Relaxed structures from a DFT study of Ta(NtBu)(NEt2)3 adsorbed on hydroxylated monoclinic HfO2(-111), with 2.3 terminal OH and 2.3 bridging OH per nm²

They can include metastable forms and reference structures, such as a clean host or a free molecule. Learned potentials proposed many of the starting structures, and made any amorphous part.

A slab (C16H55Hf48N4O104Ta), relaxed in r2SCAN+rVV10 with the first 60 atoms held:
228
Lattice="14.5298 0 0 -5.9445 12.018 0 0 0 35" pbc="T T F"
H 2.377 3.76 5
H 9.642 3.76 5
H -0.596 9.769 5
H 6.669 9.769 5
O 3.038 3.335 5.553
O 10.303 3.335 5.553
O 0.065 9.344 5.553
O 7.33 9.344 5.553
H 4.508 4.306 5.786
H 11.773 4.306 5.786
H 1.536 10.315 5.786
H 8.801 10.315 5.786
O -1.937 4.688 6.192
O 5.328 4.688 6.192
O -4.909 10.697 6.192
O 2.356 10.697 6.192
O 6.383 1.025 6.715
O 13.647 1.025 6.715
O 3.41 7.034 6.715
O 10.675 7.034 6.715
O 0.897 4.344 6.889
O 8.162 4.344 6.889
O -2.075 10.353 6.889
O 5.19 10.353 6.889
O 2.512 0.836 7.306
O 9.777 0.836 7.306
Hf -0.877 3.189 7.261
Hf 6.388 3.189 7.261
O -0.461 6.845 7.306
O 6.804 6.845 7.306
Hf -3.849 9.198 7.261
Hf 3.416 9.198 7.261
Hf 4.537 0.309 7.466
Hf 11.802 0.309 7.466
O 4.497 2.43 7.526
O 11.762 2.43 7.526
Hf 2.509 2.982 7.482
Hf 9.774 2.982 7.482
Hf 1.565 6.318 7.466
Hf 8.83 6.318 7.466
O 1.525 8.439 7.526
O 8.79 8.439 7.526
Hf -0.463 8.991 7.482
Hf 6.802 8.991 7.482
Hf 0.645 0.096 7.785
Hf 7.91 0.096 7.785
Hf -2.327 6.104 7.785
Hf 4.938 6.104 7.785
O 3.116 4.888 8.185
O 10.381 4.888 8.185
O 0.143 10.897 8.185
O 7.408 10.897 8.185
O 0.657 2.218 8.376
O 7.922 2.218 8.376
O -2.315 8.227 8.376
O 4.95 8.227 8.376
O -1.284 4.466 8.727
O 5.981 4.466 8.727
O -4.257 10.475 8.727
O 3.008 10.475 8.727
O 4.599 0.515 9.437
O 11.857 0.511 9.432
O 1.625 6.516 9.427
O 8.869 6.519 9.432
O 2.809 2.783 9.788
O 10.069 2.792 9.779
O -0.153 8.821 9.795
O 7.095 8.8 9.796
O 0.329 0.149 9.941
O 7.594 0.151 9.94
O -2.656 6.162 9.944
O 4.615 6.169 9.93
Hf 2.765 4.924 10.294
Hf 10.03 4.936 10.292
Hf 7.072 10.946 10.295
Hf -0.224 10.956 10.289
Hf 0.918 2.096 10.544
Hf 8.186 2.104 10.544
O 0.882 4.224 10.614
O 8.141 4.225 10.625
Hf -2.048 8.108 10.581
Hf 5.201 8.109 10.55
O -2.094 10.236 10.593
O 5.178 10.239 10.604
O -1.085 2.586 10.669
O 6.179 2.582 10.684
Hf 6.135 4.718 10.749
O -4.061 8.59 10.693
O 3.192 8.611 10.679
Hf 3.194 10.741 10.726
Hf -1.128 4.725 10.76
Hf -4.086 10.713 10.773
Hf 4.298 1.881 10.993
Hf 11.568 1.883 10.976
Hf 1.31 7.855 10.963
Hf 8.586 7.884 10.986
O 9.702 0.669 11.34
O -0.525 6.661 11.312
O 2.44 0.646 11.355
O 6.698 6.667 11.362
O 4.261 4.04 11.489
O 11.512 4.023 11.501
O 8.555 10.039 11.519
O 1.287 10.056 11.538
O 12.713 0.288 11.846
O 2.472 6.294 11.84
O 9.713 6.29 11.839
O 5.435 0.257 11.877
O 1.03 2.317 12.571
O 8.284 2.317 12.581
O 5.27 8.335 12.596
O -1.904 8.359 12.586
O -0.878 4.577 12.918
O 6.379 4.602 12.933
O 3.465 10.626 12.878
O -3.802 10.601 12.979
O 11.208 1.918 13.076
O 3.951 1.965 13.062
O 0.975 7.938 13.06
O 8.19 7.932 13.073
Hf 2.12 0.701 13.501
Hf 9.401 0.726 13.504
Hf 6.39 6.723 13.517
Hf -0.898 6.765 13.556
Hf 1.593 9.871 13.605
O 9.796 4.35 13.734
O 2.547 4.383 13.705
O 6.838 10.381 13.741
Hf 5.515 0.525 13.843
Hf 12.775 0.488 13.81
Hf 4.528 3.845 13.807
Hf 11.801 3.823 13.792
Hf 2.494 6.503 13.805
Hf 9.768 6.489 13.801
Hf 8.862 9.82 13.792
Hf 0.652 3.634 14.019
Hf 7.919 3.629 14.039
O -2.76 5.926 13.991
O 4.516 5.998 14.024
O -0.339 10.393 13.967
O -5.692 11.968 14.018
O 1.614 11.971 14.008
Hf 4.96 9.658 14.054
Hf -2.257 9.573 14.258
O -1.12 2.465 14.419
O 6.143 2.48 14.43
O -4.133 8.416 14.367
O 3.042 8.601 14.468
O 0.695 5.778 14.569
O 7.924 5.788 14.584
O 4.973 11.805 14.587
O -2.258 11.937 14.565
O -1.252 8.003 15.045
O 1.721 2.143 15.096
O 8.986 2.125 15.108
O 5.993 8.151 15.112
H 2.545 2.535 15.488
H 9.814 2.52 15.497
H 6.83 8.537 15.497
O 11.247 3.443 15.73
O 3.975 3.5 15.736
O 8.27 9.433 15.715
H 1.56 10.368 15.949
H 11.92 2.982 16.238
H 8.933 8.961 16.227
H -2.564 11.031 16.153
H 4.623 3.077 16.305
O -2.481 10.079 16.333
H 0.403 9.108 16.4
H -1.355 5.528 16.476
H -1.773 7.918 16.64
H 5.876 1.592 16.846
C 1.044 9.905 16.819
H 0.712 0.728 17.016
H 3.179 0.508 17.075
H 2.697 8.556 17.135
H -4.808 11.036 17.096
H 7.81 0.181 17.277
H 10.898 6.695 17.331
H -3.905 8.434 17.401
N 0.208 10.939 17.409
C -1.308 5.464 17.565
C -4.777 11.978 17.645
N -1.927 7.9 17.677
C 2.13 9.296 17.703
H -0.505 4.774 17.834
C 6.924 0.054 17.915
C 6.124 1.342 17.882
H -2.249 5.038 17.914
H -0.009 7.142 17.908
C -3.371 7.609 17.877
C 2.599 0.346 17.989
H 2.827 10.06 18.053
C -1.024 6.83 18.168
H 6.709 2.167 18.296
Ta -1.387 10.016 18.256
H 5.202 1.248 18.457
H 2.604 1.327 18.483
H -5.381 11.86 18.546
H 1.688 8.817 18.578
N -2.661 11.407 18.876
H 1.343 11.887 18.936
H -1.078 6.804 19.253
C 10.765 7.493 19.337
H 9.685 7.36 19.413
H 11.241 6.639 19.822
H -3.489 8.394 19.89
N -0.754 9.564 19.879
C -3.017 11.669 20.274
H -4.072 11.965 20.322
H 3.693 1.685 20.393
H 0.996 7.577 20.362
H 1.813 10.029 20.584
H -2.925 10.743 20.837
H 4.837 0.434 20.893
C 3.787 0.731 20.916
C -0.143 9.264 21.147
H -0.5 7.117 21.197
C 0.344 7.809 21.206
H 0.748 11.236 21.317
C 1.064 10.193 21.36
H 3.494 0.892 21.956
H 0.905 7.64 22.128
H -2.04 8.876 22.135
C -1.14 9.473 22.298
H 1.527 10.01 22.334
H -1.425 10.522 22.382
H -0.691 9.167 23.246

A slab (C16H55Hf48N4O104Ta), relaxed in r2SCAN+rVV10 with the first 60 atoms held:
228
Lattice="14.5298 0 0 -5.9445 12.018 0 0 0 35" pbc="T T F"
H 2.377 3.76 5
H 9.642 3.76 5
H -0.596 9.769 5
H 6.669 9.769 5
O 3.038 3.335 5.553
O 10.303 3.335 5.553
O 0.065 9.344 5.553
O 7.33 9.344 5.553
H 4.508 4.306 5.786
H 11.773 4.306 5.786
H 1.536 10.315 5.786
H 8.801 10.315 5.786
O -1.937 4.688 6.192
O 5.328 4.688 6.192
O -4.909 10.697 6.192
O 2.356 10.697 6.192
O 6.383 1.025 6.715
O 13.647 1.025 6.715
O 3.41 7.034 6.715
O 10.675 7.034 6.715
O 0.897 4.344 6.889
O 8.162 4.344 6.889
O -2.075 10.353 6.889
O 5.19 10.353 6.889
O 2.512 0.836 7.306
O 9.777 0.836 7.306
Hf -0.877 3.189 7.261
Hf 6.388 3.189 7.261
O -0.461 6.845 7.306
O 6.804 6.845 7.306
Hf -3.849 9.198 7.261
Hf 3.416 9.198 7.261
Hf 4.537 0.309 7.466
Hf 11.802 0.309 7.466
O 4.497 2.43 7.526
O 11.762 2.43 7.526
Hf 2.509 2.982 7.482
Hf 9.774 2.982 7.482
Hf 1.565 6.318 7.466
Hf 8.83 6.318 7.466
O 1.525 8.439 7.526
O 8.79 8.439 7.526
Hf -0.463 8.991 7.482
Hf 6.802 8.991 7.482
Hf 0.645 0.096 7.785
Hf 7.91 0.096 7.785
Hf -2.327 6.104 7.785
Hf 4.938 6.104 7.785
O 3.116 4.888 8.185
O 10.381 4.888 8.185
O 0.143 10.897 8.185
O 7.408 10.897 8.185
O 0.657 2.218 8.376
O 7.922 2.218 8.376
O -2.315 8.227 8.376
O 4.95 8.227 8.376
O -1.284 4.466 8.727
O 5.981 4.466 8.727
O -4.257 10.475 8.727
O 3.008 10.475 8.727
O 4.594 0.516 9.436
O 11.857 0.516 9.432
O 1.623 6.525 9.435
O 8.884 6.523 9.432
O 2.808 2.788 9.789
O 10.071 2.789 9.784
O -0.165 8.799 9.791
O 7.098 8.797 9.782
O 0.328 0.154 9.937
O 7.593 0.154 9.939
O -2.644 6.163 9.937
O 4.62 6.162 9.94
Hf 2.764 4.935 10.299
Hf 10.029 4.935 10.294
Hf -0.208 10.947 10.303
Hf 7.056 10.943 10.293
Hf 0.922 2.1 10.542
Hf 8.186 2.099 10.543
Hf -2.051 8.109 10.543
Hf 5.214 8.109 10.546
O 0.88 4.227 10.611
O 8.145 4.227 10.615
O -2.093 10.237 10.616
O 5.172 10.236 10.609
O -1.085 2.586 10.676
O 6.18 2.587 10.679
Hf -1.128 4.714 10.749
Hf 6.137 4.714 10.75
O -4.059 8.595 10.672
O 3.209 8.594 10.685
Hf -4.102 10.721 10.751
Hf 3.166 10.724 10.751
Hf 4.301 1.875 10.994
Hf 11.562 1.879 10.983
Hf 1.327 7.885 10.991
Hf 8.59 7.889 10.982
O 6.729 6.661 11.349
O 2.433 0.65 11.355
O 9.701 0.653 11.351
O -0.538 6.659 11.351
O 4.255 4.028 11.508
O 11.52 4.029 11.501
O 1.287 10.037 11.508
O 8.542 10.036 11.5
O 12.708 0.286 11.846
O 9.738 6.298 11.846
O 5.446 0.289 11.86
O 2.467 6.289 11.859
O 1.044 2.335 12.573
O 8.315 2.33 12.573
O -1.935 8.337 12.572
O 5.354 8.351 12.575
O -0.864 4.586 12.918
O 6.407 4.595 12.917
O -3.847 10.588 12.914
O 3.442 10.611 12.923
O 3.942 1.929 13.093
O 11.211 1.931 13.081
O 0.968 7.933 13.088
O 8.24 7.937 13.083
Hf 2.111 0.702 13.501
Hf 9.384 0.708 13.507
Hf -0.856 6.713 13.503
Hf 6.415 6.714 13.502
O 9.825 4.378 13.742
O -0.418 10.388 13.749
Hf 5.495 0.493 13.837
Hf 12.768 0.498 13.808
Hf 4.552 3.83 13.804
Hf 11.813 3.829 13.802
O 2.56 4.377 13.77
Hf 2.527 6.503 13.828
Hf 9.795 6.504 13.809
Hf 1.582 9.836 13.803
Hf 8.84 9.835 13.806
O 6.853 10.39 13.761
Hf 0.667 3.626 14.036
Hf 7.934 3.63 14.03
O -2.716 5.966 14.003
O 4.552 5.971 13.991
Hf -2.308 9.636 14.038
Hf 4.965 9.639 14.044
O -5.689 11.979 14.002
O 1.581 11.976 14.005
O -1.11 2.471 14.414
O 6.163 2.479 14.398
O -4.082 8.475 14.413
O 3.195 8.486 14.371
O -2.316 11.79 14.539
O 0.67 5.784 14.572
O 7.951 5.792 14.571
O 4.981 11.814 14.572
O 1.733 2.123 15.103
O 8.999 2.133 15.098
O -1.233 8.126 15.081
O 6.036 8.117 15.088
H 2.559 2.509 15.495
H 9.827 2.521 15.491
H -0.399 8.523 15.459
H 6.852 8.502 15.501
O 4.03 3.459 15.74
O 11.266 3.458 15.734
O 1.018 9.447 15.704
O 8.312 9.469 15.741
H 4.708 3.015 16.258
H 11.93 3.015 16.269
H 8.989 9.028 16.263
H 0.074 11.726 16.273
H 3.35 7.268 16.379
H 1.577 9.012 16.363
H 4.672 0.885 16.555
H 2.392 5.788 16.73
H 0.455 6.812 16.905
H -1.56 9.89 16.877
H 5.502 10.561 16.856
H 2.322 11.974 16.866
H 10.002 0.113 16.977
C 5.523 0.364 17.004
C 3.15 6.479 17.112
H 4.066 5.9 17.234
H -2.841 11.088 17.229
H 6.257 1.093 17.349
H 4.938 8.934 17.298
C 9.09 0.013 17.579
C -1.994 10.536 17.646
C 5.396 9.848 17.681
H -0.483 7.982 17.808
H 8.919 2.155 17.856
C 0.308 7.237 17.907
H 6.407 9.608 18.017
C -0.913 11.497 18.163
C 2.709 7.102 18.435
N 1.513 7.938 18.35
N 3.197 10.789 18.352
C 8.924 1.245 18.46
H -1.084 5.694 18.472
H -2.347 9.894 18.455
N 0.191 10.747 18.681
C -0.158 6.134 18.849
H 3.538 7.723 18.802
C 4.544 10.446 18.794
H 3.614 0.971 18.874
H 0.576 5.33 18.938
H 7.982 1.183 19.012
Ta 1.634 9.802 19.106
H 9.735 1.325 19.188
H 2.58 6.308 19.185
H 5.041 11.332 19.215
C 4.443 0.372 19.261
H 4.485 9.728 19.622
H 5.211 1.043 19.651
H -0.349 6.533 19.848
H -1.872 11.776 20.085
H 3.357 8.437 20.98
N 1.712 9.733 21.095
H 1.404 7.015 21.495
H 7.974 0.41 21.568
H 0.071 10.911 21.582
C 2.623 8.78 21.721
C 1.006 10.588 22.043
C 1.919 7.553 22.292
C 1.821 11.814 22.446
H 3.213 9.277 22.503
H 2.638 6.878 22.763
H 0.738 10.013 22.939
H 2.776 11.529 22.892
H 1.18 7.833 23.044
H 7.223 0.403 23.175

A slab (C16H55Hf48N4O104Ta), relaxed in r2SCAN+rVV10 with the first 60 atoms held:
228
Lattice="14.5298 0 0 -5.9445 12.018 0 0 0 35" pbc="T T F"
H 2.377 3.76 5
H 9.642 3.76 5
H -0.596 9.769 5
H 6.669 9.769 5
O 3.038 3.335 5.553
O 10.303 3.335 5.553
O 0.065 9.344 5.553
O 7.33 9.344 5.553
H 4.508 4.306 5.786
H 11.773 4.306 5.786
H 1.536 10.315 5.786
H 8.801 10.315 5.786
O -1.937 4.688 6.192
O 5.328 4.688 6.192
O -4.909 10.697 6.192
O 2.356 10.697 6.192
O 6.383 1.025 6.715
O 13.647 1.025 6.715
O 3.41 7.034 6.715
O 10.675 7.034 6.715
O 0.897 4.344 6.889
O 8.162 4.344 6.889
O -2.075 10.353 6.889
O 5.19 10.353 6.889
O 2.512 0.836 7.306
O 9.777 0.836 7.306
Hf -0.877 3.189 7.261
Hf 6.388 3.189 7.261
O -0.461 6.845 7.306
O 6.804 6.845 7.306
Hf -3.849 9.198 7.261
Hf 3.416 9.198 7.261
Hf 4.537 0.309 7.466
Hf 11.802 0.309 7.466
O 4.497 2.43 7.526
O 11.762 2.43 7.526
Hf 2.509 2.982 7.482
Hf 9.774 2.982 7.482
Hf 1.565 6.318 7.466
Hf 8.83 6.318 7.466
O 1.525 8.439 7.526
O 8.79 8.439 7.526
Hf -0.463 8.991 7.482
Hf 6.802 8.991 7.482
Hf 0.645 0.096 7.785
Hf 7.91 0.096 7.785
Hf -2.327 6.104 7.785
Hf 4.938 6.104 7.785
O 3.116 4.888 8.185
O 10.381 4.888 8.185
O 0.143 10.897 8.185
O 7.408 10.897 8.185
O 0.657 2.218 8.376
O 7.922 2.218 8.376
O -2.315 8.227 8.376
O 4.95 8.227 8.376
O -1.284 4.466 8.727
O 5.981 4.466 8.727
O -4.257 10.475 8.727
O 3.008 10.475 8.727
O 4.593 0.513 9.434
O 11.858 0.514 9.431
O 1.623 6.526 9.435
O 8.882 6.525 9.433
O 2.807 2.788 9.787
O 10.069 2.789 9.781
O -0.163 8.799 9.792
O 7.1 8.799 9.787
O 0.33 0.153 9.938
O 7.593 0.153 9.938
O -2.646 6.165 9.937
O 4.622 6.164 9.939
Hf 2.763 4.938 10.299
Hf 10.028 4.936 10.293
Hf -0.206 10.942 10.297
Hf 7.059 10.943 10.294
Hf 0.922 2.098 10.544
Hf 8.185 2.099 10.541
Hf -2.051 8.11 10.548
O 0.88 4.226 10.613
O 8.145 4.227 10.615
Hf 5.215 8.111 10.551
O -2.092 10.237 10.612
O 5.173 10.238 10.61
O -1.085 2.585 10.674
O 6.18 2.588 10.676
Hf -1.129 4.713 10.748
Hf 6.137 4.717 10.749
O -4.059 8.596 10.676
O 3.21 8.595 10.687
Hf -4.098 10.722 10.753
Hf 3.167 10.723 10.752
Hf 4.299 1.878 10.984
Hf 11.563 1.881 10.978
Hf 1.329 7.884 10.994
Hf 8.59 7.89 10.986
O 9.701 0.654 11.347
O -0.54 6.66 11.347
O 2.436 0.648 11.357
O 6.727 6.662 11.354
O 4.256 4.03 11.505
O 11.517 4.029 11.495
O 1.288 10.037 11.513
O 8.549 10.04 11.508
O 5.449 0.289 11.846
O 12.71 0.288 11.843
O 9.735 6.298 11.845
O 2.467 6.288 11.857
O 1.048 2.33 12.574
O 8.311 2.327 12.573
O -1.942 8.341 12.579
O 5.357 8.357 12.581
O -0.873 4.575 12.909
O 6.407 4.594 12.918
O -3.825 10.593 12.934
O 3.441 10.62 12.926
O 3.946 1.931 13.08
O 11.21 1.934 13.074
O 0.963 7.931 13.088
O 8.238 7.938 13.085
Hf 2.123 0.705 13.51
Hf 9.389 0.709 13.5
Hf -0.86 6.708 13.494
Hf 6.412 6.719 13.509
O 9.821 4.374 13.739
O -0.422 10.387 13.742
Hf 5.503 0.495 13.809
Hf 12.774 0.501 13.803
Hf 4.551 3.829 13.798
Hf 11.811 3.828 13.798
O 2.564 4.372 13.772
Hf 2.524 6.499 13.832
Hf 9.792 6.503 13.808
Hf 1.58 9.831 13.807
Hf 8.845 9.836 13.81
O 6.856 10.391 13.765
Hf 0.664 3.625 14.034
Hf 7.933 3.631 14.028
O -2.72 5.962 14
O 4.553 5.968 13.994
O -5.682 11.978 13.999
O 1.58 11.975 14.01
Hf -2.298 9.632 14.064
Hf 4.963 9.646 14.053
O 3.188 8.491 14.343
O -1.111 2.471 14.414
O 6.162 2.473 14.397
O -4.087 8.466 14.415
O 0.662 5.769 14.545
O 7.949 5.792 14.573
O -2.284 11.819 14.569
O 4.99 11.828 14.559
O 1.73 2.124 15.104
O 8.995 2.129 15.104
O -1.21 8.1 15.072
O 6.03 8.122 15.1
H 2.559 2.504 15.497
H 9.825 2.518 15.495
H -0.38 8.515 15.45
H 6.848 8.508 15.508
O 4.03 3.431 15.736
O 11.265 3.455 15.731
O 0.99 9.435 15.713
O 8.304 9.481 15.746
H 2.415 7.112 16.148
H 4.707 2.953 16.225
H 11.937 3.015 16.258
H 8.97 9.037 16.278
H 2.869 11.434 16.304
H 1.516 9.021 16.413
H 7.217 1.061 16.482
H 3.038 5.471 16.607
H -3.038 9.182 16.68
H 5.161 10.374 16.682
H -1.759 10.452 16.651
H 3.805 9.206 16.817
C 2.924 6.516 16.914
H 3.918 6.949 17.04
H 5.903 0.016 17.094
H 0.212 6.288 17.125
C -2.41 9.844 17.289
C 4.266 10.095 17.251
C 3.309 11.271 17.298
C 6.61 0.812 17.353
H 9.815 0.172 17.522
H 6.045 1.704 17.639
H -0.969 8.296 17.642
H 0.939 4.826 17.815
H -3.078 10.533 17.81
C 0.752 5.891 17.987
C 2.075 6.643 18.186
C -1.562 8.993 18.231
H 4.612 9.821 18.251
N 2.26 11.124 18.291
N 1.793 8.033 18.442
C 7.483 0.358 18.521
H 8.206 1.148 18.771
H 0.123 5.998 18.874
H -2.228 8.384 18.858
H 3.109 4.989 19.142
N -0.648 9.771 19.059
Ta 1.342 9.604 19.187
H 6.85 0.246 19.413
C 2.849 6.029 19.356
H -1.805 11.522 19.352
H 3.769 6.59 19.532
C -1.307 10.736 19.939
H 2.248 6.056 20.267
H -3.164 9.688 20.403
H -0.535 11.243 20.527
C -2.301 10.115 20.915
N 1.781 9.671 21.133
H 2.636 11.558 21.052
H 0.988 7.77 21.362
H -1.818 9.323 21.492
H -2.671 10.873 21.608
C 2.449 10.784 21.801
H 3.466 7.652 21.883
C 1.488 8.52 21.983
H 3.439 10.476 22.166
C 2.715 7.895 22.636
H 0.655 11.683 22.627
H 0.762 8.797 22.76
C 1.651 11.38 22.956
H 2.44 6.976 23.158
H 8.108 0.24 23.354
H 3.169 8.565 23.368
H 1.531 10.669 23.776

A slab (C16H55Hf48N4O104Ta), relaxed in r2SCAN+rVV10 with the first 60 atoms held:
228
Lattice="14.5298 0 0 -5.9445 12.018 0 0 0 35" pbc="T T F"
H 2.377 3.76 5
H 9.642 3.76 5
H -0.596 9.769 5
H 6.669 9.769 5
O 3.038 3.335 5.553
O 10.303 3.335 5.553
O 0.065 9.344 5.553
O 7.33 9.344 5.553
H 4.508 4.306 5.786
H 11.773 4.306 5.786
H 1.536 10.315 5.786
H 8.801 10.315 5.786
O -1.937 4.688 6.192
O 5.328 4.688 6.192
O -4.909 10.697 6.192
O 2.356 10.697 6.192
O 6.383 1.025 6.715
O 13.647 1.025 6.715
O 3.41 7.034 6.715
O 10.675 7.034 6.715
O 0.897 4.344 6.889
O 8.162 4.344 6.889
O -2.075 10.353 6.889
O 5.19 10.353 6.889
O 2.512 0.836 7.306
O 9.777 0.836 7.306
Hf -0.877 3.189 7.261
Hf 6.388 3.189 7.261
O -0.461 6.845 7.306
O 6.804 6.845 7.306
Hf -3.849 9.198 7.261
Hf 3.416 9.198 7.261
Hf 4.537 0.309 7.466
Hf 11.802 0.309 7.466
O 4.497 2.43 7.526
O 11.762 2.43 7.526
Hf 2.509 2.982 7.482
Hf 9.774 2.982 7.482
Hf 1.565 6.318 7.466
Hf 8.83 6.318 7.466
O 1.525 8.439 7.526
O 8.79 8.439 7.526
Hf -0.463 8.991 7.482
Hf 6.802 8.991 7.482
Hf 0.645 0.096 7.785
Hf 7.91 0.096 7.785
Hf -2.327 6.104 7.785
Hf 4.938 6.104 7.785
O 3.116 4.888 8.185
O 10.381 4.888 8.185
O 0.143 10.897 8.185
O 7.408 10.897 8.185
O 0.657 2.218 8.376
O 7.922 2.218 8.376
O -2.315 8.227 8.376
O 4.95 8.227 8.376
O -1.284 4.466 8.727
O 5.981 4.466 8.727
O -4.257 10.475 8.727
O 3.008 10.475 8.727
O 4.591 0.514 9.432
O 11.861 0.516 9.435
O 1.62 6.525 9.432
O 8.887 6.525 9.436
O 2.805 2.788 9.782
O 10.072 2.79 9.791
O -0.167 8.798 9.784
O 7.101 8.797 9.789
O 0.327 0.154 9.939
O 7.592 0.154 9.937
O -2.644 6.162 9.939
O 4.621 6.163 9.938
Hf 2.763 4.934 10.293
Hf 10.029 4.938 10.302
Hf -0.209 10.944 10.294
Hf 7.057 10.944 10.298
Hf 0.922 2.1 10.546
Hf 8.186 2.1 10.543
Hf -2.051 8.107 10.543
Hf 5.215 8.108 10.541
O 0.88 4.227 10.609
O 8.144 4.228 10.616
O -2.092 10.236 10.615
O 5.172 10.236 10.611
O -1.083 2.585 10.685
O 6.178 2.586 10.671
O -4.057 8.596 10.678
O 3.208 8.594 10.676
Hf -4.1 10.723 10.75
Hf 3.165 10.723 10.749
Hf -1.126 4.715 10.752
Hf 6.135 4.712 10.751
Hf 4.297 1.88 10.983
Hf 11.564 1.876 10.991
Hf 1.325 7.888 10.983
Hf 8.594 7.885 10.993
O 2.436 0.652 11.35
O 9.699 0.65 11.35
O -0.537 6.662 11.352
O 6.726 6.659 11.355
O 4.25 4.027 11.501
O 11.524 4.028 11.508
O 1.282 10.038 11.501
O 8.548 10.037 11.507
O 5.445 0.289 11.846
O 2.471 6.295 11.847
O 12.704 0.28 11.859
O 9.739 6.298 11.86
O 1.061 2.342 12.575
O 8.301 2.328 12.572
O -1.923 8.338 12.574
O 5.337 8.344 12.572
O -0.85 4.602 12.923
O 6.391 4.578 12.915
O -3.83 10.603 12.917
O 3.428 10.594 12.917
O 3.947 1.928 13.083
O 11.205 1.923 13.088
O 0.974 7.939 13.082
O 8.235 7.939 13.092
Hf 2.123 0.705 13.503
Hf 9.381 0.704 13.501
Hf -0.853 6.716 13.508
Hf 6.404 6.711 13.501
O 9.819 4.379 13.748
O -0.412 10.387 13.743
Hf 5.503 0.494 13.809
Hf 12.764 0.494 13.828
Hf 4.548 3.825 13.807
Hf 11.818 3.827 13.802
O 2.561 4.381 13.761
Hf 2.531 6.507 13.808
Hf 9.788 6.502 13.835
Hf 1.576 9.838 13.803
Hf 8.845 9.838 13.804
O 6.853 10.386 13.77
Hf 0.672 3.63 14.044
Hf 7.93 3.626 14.039
O -2.712 5.966 14.006
O 4.548 5.969 14.002
Hf -2.303 9.638 14.031
Hf 4.959 9.634 14.036
O -5.685 11.979 13.992
O 1.577 11.975 14.002
O -1.098 2.477 14.371
O 6.155 2.465 14.413
O -4.074 8.486 14.399
O 3.183 8.48 14.414
O 7.922 5.782 14.539
O 0.688 5.805 14.573
O -2.287 11.801 14.571
O 4.963 11.792 14.569
O 1.743 2.108 15.089
O 9.006 2.114 15.078
O -1.238 8.142 15.099
O 6.026 8.132 15.103
H 2.559 2.494 15.503
H 9.84 2.512 15.457
H -0.41 8.529 15.492
H 6.852 8.518 15.494
O 11.255 3.438 15.704
O 4.02 3.461 15.742
O 1.03 9.467 15.735
O 8.323 9.464 15.74
H 4.697 3.021 16.263
H 10.289 5.724 16.294
H 1.694 9.024 16.269
H 9 9.016 16.255
H 13.59 1.261 16.372
H 11.818 3.002 16.36
H 8.931 6.881 16.59
H 6.707 11.781 16.71
H 8.674 3.854 16.848
H 10.707 0.809 16.851
H 1.197 4.553 16.874
H -2.009 5.936 16.876
H -0.273 6.096 16.977
C 9.781 6.357 17.036
C 13.399 0.463 17.098
H 7.376 5.034 17.206
H 8.378 11.914 17.218
H 0.635 2.921 17.298
H 10.507 7.084 17.404
C 8.224 4.482 17.622
C -1.181 5.995 17.584
C 1.086 3.833 17.692
H 9.747 1.924 17.797
C 10.55 1.19 17.868
H -1.359 8.137 17.857
H 2.095 3.594 18.036
C 9.289 5.442 18.171
N 11.742 1.894 18.342
C 12.946 1.07 18.425
H 7.866 3.821 18.415
N -1.124 4.754 18.359
H 3.24 11.619 18.357
C -1.344 7.229 18.464
N 10.396 4.692 18.683
C 10.102 0.038 18.759
H -0.763 1.695 18.802
C 0.223 4.419 18.804
H 4.904 11.261 18.811
H 7.85 6.903 18.901
H -2.28 7.163 19.025
Ta 11.846 3.755 19.106
H 12.821 0.268 19.166
H 0.713 5.306 19.232
H -0.526 7.314 19.184
C 8.68 6.303 19.283
H 0.166 3.696 19.629
H 9.437 6.971 19.698
H 9.9 0.385 19.774
H 8.306 5.665 20.087
H -0.957 2.384 20.98
N 11.916 3.667 21.094
H 11.617 0.936 21.404
H 10.264 4.827 21.582
H -2.312 6.35 21.636
C 12.817 2.7 21.712
C 11.192 4.497 22.05
C 12.108 1.453 22.23
H -1.145 3.178 22.523
C -2.534 5.714 22.496
H 12.818 0.768 22.7
H 10.911 3.899 22.928
H 11.347 1.707 22.969
H -1.586 5.422 22.951
H -3.091 6.303 23.229
